Relaxed structures from a DFT study of interstitial H in amorphous Ga-Zn oxide (Ga:Zn = 1:1)

They can include metastable forms and reference structures, such as a clean host or a free molecule. Learned potentials proposed many of the starting structures, and made any amorphous part.

A periodic cell (Ga36HO90Zn36, charge +1), relaxed in r2SCAN:
163
Lattice="12.65 0 0 0 12.65 0 0 0 12.65" pbc="T T T"
O 5.418 3.457 0.14
O 7.892 7.21 0.077
O 7.182 10.035 0.153
Zn 10.668 0.114 0.418
O 10.185 9.221 0.36
O 5.604 0.47 0.476
Ga 6.522 8.357 0.594
O 11.209 6.581 0.703
Ga 3.918 12.316 0.725
Ga 9.217 3.086 0.887
Ga 3.962 4.271 0.942
O 4.266 10.515 0.938
Zn 7.05 11.861 0.948
O 10.691 1.988 1.004
O 2.606 3.007 1.129
Zn 9.549 7.486 1.069
Ga 6.122 2.107 1.159
Zn 2.536 9.482 1.156
Zn 11.701 9.884 1.243
O 0.901 10.622 1.225
O 1.196 5.876 1.287
O 7.87 2.154 1.75
O 9.452 4.66 1.711
Ga 12.117 5.649 1.989
O 11.313 11.849 2.016
O 4.022 5.667 2.1
O 0.614 1.185 2.266
O 3.348 0.285 2.374
O 6.159 8.341 2.403
Ga 0.483 11.985 2.411
Ga 2.381 1.82 2.513
Ga 11.715 2.23 2.483
Ga 2.389 6.439 2.536
O 2.394 8.274 2.658
O 5.236 2.443 2.773
O 12.315 3.95 2.776
O 6.461 11.921 2.882
Zn 5.499 6.618 2.992
O 9.133 7.254 2.989
Ga 8.575 5.41 3.115
O 11.682 9.25 3.116
Zn 5.279 10.139 3.086
O 6.728 5.125 3.208
Zn 5.058 0.515 3.371
Zn 10.415 11.053 3.507
O 8.822 10.095 3.562
Zn 8.463 1.876 3.711
O 11.852 6.484 3.657
Zn 0.894 9.291 3.749
Ga 10.678 7.912 3.892
Zn 7.701 8.545 3.897
O 10.658 2.205 4.043
Ga 6.006 3.607 4.017
O 1.01 11.278 4.02
O 9.075 0.13 4.145
O 2.254 2.476 4.199
Zn 1.044 3.922 4.246
O 2.007 5.643 4.17
O 3.73 10.294 4.234
Ga 7.708 11.421 4.294
Zn 3.367 8.494 4.629
Zn 10.97 4.121 4.726
O 9.258 4.824 4.691
O 6.487 9.935 4.689
O 4.625 6.971 4.782
O 7.272 2.721 4.988
O 4.357 0.723 5.177
O 4.598 3.825 5.223
Zn 0.484 6.513 5.211
O 11.15 11.615 5.25
Ga 10.594 0.792 5.33
O 1.522 8.277 5.304
Zn 3.513 5.445 5.389
O 7.528 7.295 5.368
Ga 3.552 2.341 5.504
Zn 3.402 11.556 5.587
O 12.556 4.46 5.704
O 10.596 8.411 5.677
Ga 0.347 11.82 5.659
O 12.492 1.05 5.943
Zn 8.448 5.791 6.138
Ga 5.94 6.945 6.139
O 7.322 12.049 6.096
Zn 5.711 0.348 6.521
Zn 6.195 10.046 6.524
Zn 10.795 10.178 6.597
O 1.929 12.291 6.649
O 9.659 1.226 6.874
Zn 7.096 3.281 6.891
O 6.604 5.316 7.006
O 2.589 2.524 7.115
Zn 1.003 8.599 7.141
O 0.148 10.446 7.086
O 4.735 11.28 7.091
Ga 1.166 1.284 7.221
O 12.577 6.867 7.168
Ga 10.809 7.408 7.233
O 3.182 5.631 7.259
O 5.205 8.117 7.342
O 9.852 5.898 7.388
Ga 8.565 12.447 7.387
O 5.999 1.874 7.617
Zn 12.632 4.885 7.567
O 9.558 10.987 7.777
Zn 3.491 7.304 8.23
O 7.083 9.837 8.194
Ga 3.006 4.079 8.262
Zn 10.091 2.242 8.451
O 10.393 8.64 8.52
Ga 1.055 11.305 8.541
O 8.508 3.493 8.656
O 2.152 8.601 8.651
O 0.402 0.486 8.777
O 11.379 3.772 8.841
Zn 5.947 5.388 8.826
Ga 8.771 9.562 8.841
O 1.309 4.26 8.876
Ga 4.401 11.127 8.876
O 7.924 0.278 9.069
Zn 9.842 5.018 9.051
Ga 6.046 8.52 9.091
O 4.546 4.117 9.243
Ga 6.301 1.12 9.262
O 2.685 11.638 9.307
O 4.993 6.929 9.607
O 7.728 8.068 9.833
O 5.077 12.576 9.822
O 4.87 9.701 9.917
O 0.38 10.337 9.983
O 10.37 1.248 10.131
Ga 0.081 3.756 10.139
Zn 11.301 9.472 10.1
Zn 3.283 0.503 10.355
Ga 12.132 0.789 10.412
Ga 7.773 3.54 10.353
Ga 1.45 8.622 10.415
O 9.478 10.374 10.448
O 7.113 5.237 10.477
Zn 9.148 12.405 10.466
O 6.343 2.432 10.559
O 9.881 6.106 10.673
O 3.215 2.337 10.768
O 2.394 7.063 10.931
O 12.332 7.999 10.883
Ga 4.686 3.374 10.957
Ga 8.143 6.703 10.968
O 0.338 2.256 11.126
H 9.673 2.391 11.221
Ga 4.164 6.717 11.242
O 12.613 5.067 11.386
Ga 11.486 6.516 11.525
O 9.053 3.059 11.64
Zn 4.274 9.705 11.725
O 2.295 9.622 11.805
O 12.059 12.238 11.773
O 3.656 5.003 11.872
Zn 1.109 11.236 11.853
Zn 1.648 5.713 12.051
O 2.528 0.065 12.216
Zn 1.933 2.046 12.194
Ga 8.921 10.246 12.233
O 4.968 7.924 12.359
O 8.865 12.124 12.499

A periodic cell (Ga36HO90Zn36, charge +1), relaxed in HSE06:
163
Lattice="12.65 0 0 0 12.65 0 0 0 12.65" pbc="T T T"
O 5.408 3.449 0.134
O 7.893 7.218 0.071
O 7.194 10.031 0.16
Zn 10.675 0.115 0.42
O 10.187 9.221 0.359
O 5.609 0.468 0.485
Ga 6.525 8.359 0.595
O 11.205 6.557 0.695
Ga 3.921 12.319 0.722
Ga 9.215 3.084 0.895
Ga 3.959 4.268 0.935
O 4.259 10.523 0.918
O 10.685 1.989 1.021
Zn 7.047 11.852 0.951
O 2.604 3.005 1.123
Zn 9.553 7.483 1.065
Ga 6.123 2.108 1.151
Zn 2.537 9.496 1.161
O 0.899 10.63 1.23
O 1.196 5.875 1.292
Zn 11.694 9.885 1.259
O 7.865 2.154 1.747
O 9.427 4.656 1.713
Ga 12.121 5.654 1.989
O 11.313 11.844 2.02
O 4.016 5.664 2.09
O 0.61 1.182 2.276
O 3.348 0.296 2.362
O 6.162 8.338 2.402
Ga 0.477 11.983 2.417
Ga 2.375 1.821 2.505
Ga 11.715 2.23 2.488
Ga 2.389 6.439 2.535
O 2.388 8.27 2.655
O 5.239 2.446 2.759
O 12.304 3.953 2.772
O 6.461 11.919 2.893
Zn 5.493 6.616 2.99
O 9.143 7.254 2.988
Ga 8.571 5.415 3.118
O 11.679 9.249 3.124
Zn 5.298 10.133 3.113
O 6.726 5.126 3.205
Zn 5.054 0.522 3.361
Zn 10.415 11.061 3.522
O 11.859 6.495 3.647
O 8.824 10.103 3.569
Zn 8.46 1.865 3.711
Zn 0.892 9.292 3.752
Ga 10.681 7.912 3.894
Zn 7.709 8.55 3.9
O 10.669 2.196 4.049
Ga 6.001 3.609 3.997
O 1 11.279 4.023
O 9.079 0.129 4.161
O 2.259 2.489 4.183
Zn 1.041 3.933 4.237
O 2.013 5.646 4.168
O 3.741 10.283 4.244
Ga 7.712 11.422 4.302
Zn 3.353 8.485 4.627
Zn 10.966 4.112 4.715
O 9.26 4.835 4.687
O 6.504 9.937 4.705
O 4.626 6.967 4.786
O 7.264 2.731 4.968
O 4.361 0.729 5.172
O 4.601 3.813 5.213
Zn 0.482 6.513 5.208
Ga 10.601 0.793 5.343
O 1.516 8.277 5.307
O 11.155 11.62 5.261
Zn 3.521 5.438 5.386
O 7.518 7.286 5.359
Ga 3.545 2.337 5.492
Zn 3.411 11.558 5.588
O 12.551 4.465 5.694
O 10.594 8.412 5.675
Ga 0.35 11.823 5.664
O 12.496 1.046 5.955
Zn 8.448 5.796 6.136
Ga 5.94 6.943 6.139
O 7.327 12.057 6.1
Zn 5.708 0.345 6.52
Zn 6.202 10.053 6.537
Zn 10.799 10.183 6.607
O 1.931 12.293 6.637
O 9.671 1.216 6.884
Zn 7.026 3.292 6.859
O 6.596 5.314 7.007
O 2.588 2.52 7.104
Zn 0.994 8.595 7.146
O 0.157 10.453 7.093
O 4.739 11.28 7.093
Ga 1.175 1.273 7.223
O 12.562 6.867 7.162
Ga 10.802 7.412 7.23
O 3.19 5.624 7.257
O 9.831 5.922 7.401
O 5.217 8.104 7.351
Ga 8.568 12.448 7.39
O 5.999 1.866 7.621
Zn 12.628 4.885 7.557
O 9.549 10.985 7.777
Zn 3.498 7.298 8.237
O 7.09 9.827 8.2
Ga 3.007 4.076 8.253
Zn 10.078 2.246 8.464
O 10.394 8.651 8.509
Ga 1.049 11.305 8.554
O 8.516 3.497 8.689
O 2.139 8.576 8.658
O 0.408 0.485 8.779
O 11.384 3.78 8.834
Zn 5.944 5.39 8.838
Ga 8.773 9.562 8.846
O 1.312 4.251 8.859
Ga 4.402 11.129 8.873
Zn 9.839 5.017 9.047
O 7.925 0.279 9.07
Ga 6.049 8.521 9.095
O 4.541 4.115 9.239
Ga 6.309 1.124 9.265
O 2.688 11.64 9.289
O 4.992 6.932 9.617
O 7.727 8.062 9.832
O 5.083 12.579 9.807
O 4.874 9.706 9.909
O 0.38 10.332 9.986
O 10.373 1.246 10.137
Ga 0.085 3.763 10.124
Zn 11.303 9.46 10.095
Zn 3.297 0.497 10.355
Ga 12.133 0.8 10.41
Ga 7.771 3.544 10.369
Ga 1.446 8.615 10.42
O 7.115 5.239 10.484
O 9.477 10.366 10.451
Zn 9.15 12.401 10.467
O 6.34 2.439 10.553
O 9.878 6.109 10.673
O 3.221 2.334 10.761
O 12.331 7.989 10.883
Ga 4.682 3.375 10.95
Ga 8.143 6.704 10.969
O 2.402 7.071 10.953
O 0.341 2.267 11.109
H 9.663 2.392 11.229
Ga 4.167 6.718 11.249
O 12.622 5.074 11.366
Ga 11.483 6.507 11.52
O 9.045 3.05 11.653
Zn 4.262 9.694 11.716
O 2.286 9.618 11.804
O 12.071 12.254 11.771
O 3.664 5.004 11.87
Zn 1.112 11.239 11.858
Zn 1.646 5.717 12.053
O 2.54 0.068 12.208
Zn 1.937 2.045 12.179
Ga 8.926 10.244 12.234
O 4.978 7.925 12.355
O 8.875 12.115 12.497

A periodic cell (Ga36HO90Zn36, charge -1), relaxed in r2SCAN:
163
Lattice="12.65 0 0 0 12.65 0 0 0 12.65" pbc="T T T"
O 5.381 3.42 0.128
O 7.857 7.11 0.121
Zn 10.554 0.181 0.25
O 10.198 9.133 0.212
O 5.632 0.457 0.529
Ga 6.504 8.302 0.565
O 11.194 6.551 0.697
Ga 3.918 12.324 0.736
Ga 9.282 3.197 0.804
Ga 3.931 4.222 0.947
O 8.887 11.645 0.891
O 10.674 1.983 1.045
Zn 9.545 7.469 1.033
O 4.262 10.519 0.96
Zn 6.946 11.731 1.042
Ga 6.191 2.122 1.146
O 2.566 2.961 1.124
Zn 2.523 9.468 1.178
Zn 11.645 9.853 1.236
O 1.131 5.838 1.315
O 0.908 10.603 1.259
O 7.901 2.348 1.752
O 9.702 4.614 1.92
O 11.326 11.805 1.874
Ga 12.011 5.534 1.981
O 4.002 5.614 2.12
O 3.341 0.291 2.38
O 0.572 1.114 2.378
O 6.184 8.344 2.397
Ga 2.315 1.785 2.52
Ga 11.693 2.197 2.5
Ga 2.354 6.392 2.533
Ga 0.401 11.905 2.496
O 2.437 8.225 2.66
O 5.279 2.461 2.758
O 12.394 3.874 2.788
Zn 9.719 11.522 2.791
O 6.311 11.816 2.938
Zn 5.486 6.617 2.971
O 9.105 7.302 2.969
O 11.778 9.019 2.978
Ga 8.609 5.429 3.139
Zn 5.221 10.078 3.088
O 6.76 5.152 3.165
Zn 5.046 0.561 3.354
Zn 8.508 1.998 3.702
O 11.749 6.302 3.706
Zn 0.883 9.256 3.749
O 8.828 0.156 3.942
Ga 10.708 7.841 3.852
Zn 7.724 8.57 3.927
Ga 6.039 3.638 3.999
O 8.972 10.157 3.995
O 10.636 2.227 4.069
O 0.988 11.209 4.079
O 2.282 2.478 4.199
O 1.994 5.636 4.189
Zn 1.053 3.899 4.302
O 3.71 10.244 4.256
Ga 7.558 11.466 4.38
Zn 3.33 8.447 4.632
Zn 10.993 4.25 4.66
O 9.242 4.868 4.747
O 6.467 9.896 4.716
O 4.64 6.968 4.78
O 7.297 2.791 4.999
O 11.171 11.805 5.133
O 4.403 0.75 5.173
O 4.612 3.864 5.176
Zn 0.459 6.502 5.235
O 1.498 8.235 5.31
Ga 10.752 0.927 5.418
Zn 3.51 5.455 5.392
O 7.528 7.322 5.39
Ga 3.599 2.365 5.484
Zn 3.415 11.56 5.549
O 10.571 8.386 5.618
O 12.56 4.484 5.734
Zn 10.089 10.286 5.713
Ga 0.317 11.793 5.733
O 12.521 1.134 6.099
O 7.269 12.109 6.12
Zn 8.464 5.844 6.194
Ga 5.94 6.942 6.152
O 1.999 12.387 6.514
Zn 5.664 0.375 6.597
Zn 6.173 9.994 6.559
O 9.551 1.351 6.741
Zn 7.2 3.272 6.918
O 6.603 5.336 7.01
O 2.672 2.583 7.104
Zn 0.973 8.65 7.145
O 0.3 10.504 7.138
O 4.747 11.272 7.09
Ga 1.299 1.3 7.247
O 12.533 6.937 7.187
O 3.203 5.665 7.264
Ga 10.789 7.574 7.285
Ga 8.613 12.494 7.327
O 9.841 6.038 7.445
O 5.231 8.13 7.364
O 9.495 10.908 7.465
O 6.007 1.927 7.632
Zn 12.588 4.965 7.593
Zn 3.499 7.336 8.248
O 7.073 9.861 8.235
Ga 3.006 4.115 8.268
Zn 10.106 2.337 8.367
Ga 1.16 11.269 8.593
O 8.51 3.518 8.667
O 2.134 8.591 8.669
O 10.35 8.672 8.667
O 11.361 3.87 8.825
Zn 5.957 5.378 8.83
Ga 8.8 9.694 8.825
O 0.809 0.516 8.874
O 1.297 4.267 8.859
Ga 4.525 11.11 8.895
O 7.968 0.283 9.001
Zn 9.808 5.081 9.072
Ga 6.084 8.507 9.147
Ga 6.375 1.156 9.26
O 4.528 4.149 9.273
O 2.801 11.512 9.342
O 10.704 0.889 9.424
O 4.977 6.931 9.62
O 5.13 12.613 9.794
O 7.729 8.122 9.92
O 4.922 9.691 9.969
O 0.404 10.367 10.039
Ga 0.047 3.788 10.128
Zn 11.297 9.54 10.165
Zn 3.28 0.462 10.31
Ga 12.254 0.771 10.316
O 7.111 5.268 10.425
Ga 1.453 8.635 10.441
Zn 9.31 12.617 10.368
Ga 7.861 3.571 10.459
O 9.437 10.546 10.48
O 6.393 2.459 10.557
O 3.239 2.297 10.743
O 9.889 6.209 10.654
Ga 4.71 3.335 10.943
O 2.373 7.054 10.948
O 12.346 8.043 10.921
Ga 8.138 6.704 10.979
O 0.309 2.291 11.111
Ga 4.137 6.68 11.245
O 12.604 5.106 11.365
Ga 11.48 6.558 11.522
O 9.124 3.44 11.692
H 9.205 0.619 11.81
O 2.308 9.617 11.835
Zn 4.286 9.685 11.758
O 12.103 12.314 11.754
O 3.609 4.98 11.895
Zn 1.094 11.243 11.919
Zn 1.925 2.035 12.145
Zn 1.622 5.718 12.087
O 2.548 0.063 12.206
Ga 8.88 10.255 12.276
O 4.911 7.866 12.407
O 7.073 9.961 12.641

A periodic cell (Ga36HO90Zn36, charge -1), relaxed in HSE06:
163
Lattice="12.65 0 0 0 12.65 0 0 0 12.65" pbc="T T T"
O 5.371 3.414 0.126
O 7.853 7.114 0.119
Zn 10.564 0.189 0.246
O 10.19 9.131 0.222
O 5.63 0.46 0.537
Ga 6.503 8.301 0.569
O 11.191 6.527 0.691
Ga 3.919 12.327 0.737
Ga 9.273 3.195 0.812
Ga 3.927 4.22 0.943
O 4.253 10.526 0.942
O 8.882 11.645 0.875
Zn 9.545 7.457 1.031
Zn 6.939 11.724 1.04
O 10.668 1.987 1.058
Ga 6.19 2.125 1.144
O 2.564 2.959 1.123
Zn 2.522 9.481 1.181
Zn 11.638 9.85 1.249
O 1.136 5.84 1.32
O 0.904 10.611 1.26
O 7.893 2.348 1.751
O 9.675 4.611 1.924
O 11.32 11.799 1.875
Ga 12.025 5.545 1.982
O 3.998 5.612 2.113
O 3.337 0.3 2.371
O 0.565 1.113 2.385
O 6.183 8.337 2.398
Ga 2.308 1.785 2.516
Ga 11.69 2.198 2.505
Ga 2.359 6.393 2.534
Ga 0.389 11.904 2.496
O 2.432 8.222 2.657
O 5.286 2.459 2.756
O 12.379 3.878 2.788
Zn 9.694 11.533 2.769
O 6.301 11.803 2.939
Zn 5.483 6.61 2.978
O 9.109 7.299 2.97
O 11.777 9.006 2.979
Ga 8.601 5.432 3.145
Zn 5.231 10.07 3.112
O 6.757 5.148 3.171
Zn 5.042 0.561 3.344
Zn 8.507 1.993 3.711
O 11.752 6.307 3.7
Zn 0.879 9.255 3.748
O 8.803 0.151 3.918
Ga 10.705 7.838 3.853
Zn 7.731 8.573 3.932
Ga 6.037 3.634 3.994
O 8.972 10.164 3.993
O 10.646 2.216 4.076
O 0.972 11.206 4.074
O 2.284 2.487 4.188
O 2 5.638 4.187
Zn 1.052 3.908 4.293
O 3.717 10.231 4.271
Ga 7.556 11.465 4.378
Zn 10.993 4.254 4.636
Zn 3.317 8.437 4.633
O 9.246 4.882 4.747
O 6.479 9.9 4.729
O 4.64 6.963 4.789
O 7.298 2.805 4.997
O 4.412 0.755 5.169
O 4.61 3.851 5.169
Zn 0.457 6.5 5.233
O 11.183 11.825 5.158
O 1.489 8.232 5.31
Ga 10.79 0.946 5.445
Zn 3.517 5.447 5.392
O 7.514 7.318 5.384
Ga 3.593 2.358 5.474
O 10.565 8.387 5.613
Zn 3.436 11.558 5.558
O 12.555 4.491 5.724
Zn 10.095 10.297 5.702
Ga 0.331 11.795 5.733
O 12.544 1.15 6.106
O 7.28 12.118 6.115
Zn 8.461 5.854 6.191
Ga 5.938 6.94 6.158
O 2.006 12.398 6.487
Zn 5.674 0.38 6.589
Zn 6.181 9.998 6.571
O 9.569 1.346 6.746
Zn 7.164 3.283 6.915
O 6.597 5.339 7.017
O 2.679 2.576 7.1
Zn 0.968 8.646 7.148
O 0.326 10.512 7.139
O 4.761 11.278 7.096
O 12.517 6.939 7.183
Ga 1.317 1.289 7.252
O 3.209 5.659 7.265
Ga 10.78 7.577 7.279
Ga 8.62 12.498 7.321
O 5.241 8.123 7.374
O 9.817 6.062 7.457
O 9.488 10.909 7.46
O 6.008 1.92 7.641
Zn 12.586 4.963 7.583
O 7.082 9.852 8.242
Ga 3.007 4.112 8.262
Zn 3.505 7.331 8.258
Zn 10.097 2.344 8.378
Ga 1.156 11.263 8.61
O 8.509 3.521 8.685
O 2.122 8.57 8.676
O 10.349 8.681 8.656
O 11.362 3.884 8.822
O 1.299 4.258 8.843
Zn 5.951 5.382 8.843
Ga 8.805 9.7 8.823
O 0.803 0.504 8.866
Ga 4.529 11.113 8.894
O 7.972 0.286 8.992
Zn 9.802 5.085 9.069
Ga 6.088 8.509 9.153
Ga 6.384 1.155 9.264
O 4.521 4.149 9.276
O 2.806 11.523 9.321
O 10.71 0.901 9.429
O 4.976 6.935 9.631
O 5.144 12.609 9.79
O 7.724 8.113 9.921
O 4.924 9.695 9.962
O 0.402 10.358 10.043
Ga 0.05 3.796 10.114
Zn 11.298 9.522 10.159
Zn 3.306 0.454 10.322
Ga 12.258 0.781 10.311
O 7.114 5.267 10.43
Ga 1.449 8.626 10.447
Zn 9.319 12.604 10.354
Ga 7.858 3.572 10.468
O 9.433 10.537 10.483
O 6.39 2.462 10.553
O 3.248 2.293 10.743
O 9.884 6.208 10.66
Ga 4.71 3.333 10.941
O 12.343 8.031 10.924
Ga 8.134 6.704 10.982
O 2.38 7.059 10.964
O 0.319 2.3 11.089
O 12.613 5.112 11.348
Ga 4.139 6.681 11.253
Ga 11.477 6.547 11.519
O 9.107 3.432 11.706
O 12.114 12.328 11.746
H 9.199 0.612 11.806
O 2.3 9.612 11.833
Zn 4.276 9.675 11.751
O 3.613 4.984 11.898
Zn 1.099 11.246 11.924
Zn 1.931 2.035 12.135
Zn 1.622 5.718 12.087
O 2.559 0.064 12.201
Ga 8.878 10.249 12.278
O 4.918 7.866 12.405
O 7.077 9.953 12.647

A periodic cell (Ga36O90Zn36), relaxed in r2SCAN:
162
Lattice="12.65 0 0 0 12.65 0 0 0 12.65" pbc="T T T"
O 5.401 3.449 0.147
O 7.888 7.16 0.12
O 7.209 10.016 0.169
Zn 10.69 0.154 0.39
O 10.155 9.247 0.378
O 5.639 0.495 0.499
Ga 6.534 8.337 0.598
O 11.214 6.606 0.707
Ga 3.957 12.31 0.741
Ga 9.285 3.173 0.829
O 4.276 10.496 0.942
Zn 7.064 11.861 0.942
Ga 3.939 4.231 0.957
O 10.681 1.96 1.095
O 2.592 2.954 1.147
Zn 9.556 7.507 1.06
Ga 6.196 2.146 1.163
Zn 2.55 9.443 1.181
O 1.121 5.8 1.331
Zn 11.703 9.835 1.278
O 0.929 10.588 1.271
O 7.9 2.364 1.787
O 9.73 4.631 1.885
Ga 11.99 5.527 1.986
O 11.324 11.778 1.962
O 3.997 5.626 2.122
O 3.354 0.259 2.386
O 0.598 1.119 2.38
O 6.188 8.319 2.415
Ga 2.363 1.776 2.541
Ga 2.34 6.376 2.548
Ga 0.473 11.917 2.474
Ga 11.7 2.181 2.558
O 2.419 8.211 2.666
O 5.288 2.432 2.783
O 12.358 3.87 2.841
O 6.348 11.782 2.826
Zn 5.493 6.59 2.975
O 9.11 7.298 2.993
Zn 5.223 10.084 3.037
Ga 8.621 5.416 3.12
O 11.761 9.085 3.064
O 6.775 5.128 3.178
Zn 5.088 0.513 3.34
Zn 10.229 11.439 3.43
O 8.792 0.066 3.662
Zn 8.534 1.919 3.739
O 11.772 6.316 3.709
Zn 0.908 9.237 3.775
Ga 10.714 7.84 3.879
Ga 6.079 3.6 4.013
Zn 7.73 8.543 3.96
O 10.646 2.169 4.137
O 0.961 11.21 4.089
O 2.313 2.454 4.223
O 2.007 5.607 4.203
O 9.043 10.091 4.18
O 3.718 10.232 4.243
Zn 1.074 3.868 4.314
Ga 7.605 11.431 4.3
Zn 3.365 8.431 4.641
Zn 11.005 4.28 4.669
O 9.245 4.855 4.729
O 6.474 9.916 4.667
O 4.657 6.936 4.786
O 7.334 2.745 5.021
O 4.434 0.707 5.164
O 4.655 3.831 5.201
O 11.125 11.828 5.227
Zn 0.492 6.471 5.255
O 1.53 8.218 5.326
Zn 3.533 5.415 5.396
Ga 3.643 2.329 5.5
O 7.544 7.336 5.458
Ga 10.867 1.009 5.581
Zn 3.455 11.535 5.566
O 12.57 4.436 5.743
O 10.637 8.319 5.662
Ga 0.347 11.761 5.754
Zn 10.106 10.173 5.927
O 12.642 1.103 6.082
O 7.384 12.125 6.06
Zn 8.479 5.823 6.194
Ga 5.942 6.908 6.169
Zn 5.755 0.347 6.545
Zn 6.177 9.947 6.513
O 2.025 12.298 6.599
O 9.643 1.299 6.896
Zn 7.189 3.273 6.937
O 6.621 5.317 7.034
O 2.723 2.521 7.134
O 0.252 10.466 7.139
O 4.806 11.266 7.081
O 12.597 6.859 7.21
Zn 0.98 8.62 7.152
Ga 1.364 1.247 7.31
O 3.198 5.621 7.267
Ga 10.843 7.441 7.285
O 5.196 8.111 7.346
O 9.905 5.898 7.413
Ga 8.625 12.447 7.385
O 6.023 1.891 7.618
Zn 12.592 4.87 7.606
O 9.538 10.89 7.593
Zn 3.48 7.297 8.24
O 7.096 9.783 8.17
Ga 3.019 4.08 8.283
Zn 10.046 2.28 8.564
O 10.354 8.558 8.624
Ga 1.145 11.246 8.586
O 8.479 3.507 8.713
O 2.139 8.578 8.678
Ga 8.793 9.56 8.814
O 0.64 0.466 8.857
O 11.364 3.797 8.879
O 1.304 4.182 8.87
Zn 5.968 5.362 8.856
Ga 4.507 11.121 8.875
O 7.943 0.251 9.052
Zn 9.816 5.031 9.09
Ga 6.06 8.489 9.117
Ga 6.351 1.154 9.263
O 4.541 4.13 9.283
O 2.784 11.558 9.324
O 4.972 6.921 9.614
O 5.134 12.591 9.811
O 10.523 0.972 9.857
O 7.712 8.097 9.91
O 4.936 9.707 9.947
O 0.412 10.342 10.037
Zn 11.328 9.486 10.057
Ga 0.064 3.744 10.165
Zn 3.319 0.457 10.359
Ga 12.221 0.742 10.401
Ga 1.452 8.605 10.447
O 9.486 10.405 10.404
Ga 7.835 3.557 10.502
O 7.092 5.255 10.485
Zn 9.165 12.461 10.493
O 6.37 2.441 10.573
O 9.878 6.155 10.678
O 3.241 2.295 10.769
O 12.336 8.015 10.911
Ga 4.708 3.34 10.967
Ga 8.133 6.694 10.992
O 2.387 7.046 10.975
O 0.335 2.249 11.153
Ga 4.159 6.683 11.257
O 12.611 5.08 11.386
Ga 11.481 6.527 11.527
O 9.098 3.256 11.706
Zn 4.276 9.68 11.728
O 2.31 9.595 11.837
O 12.126 12.26 11.826
O 3.622 4.982 11.901
Zn 1.131 11.215 11.913
Zn 1.63 5.706 12.105
O 2.569 0.039 12.224
Zn 1.949 2.016 12.184
Ga 8.924 10.253 12.177
O 4.975 7.897 12.371
O 8.873 12.126 12.49
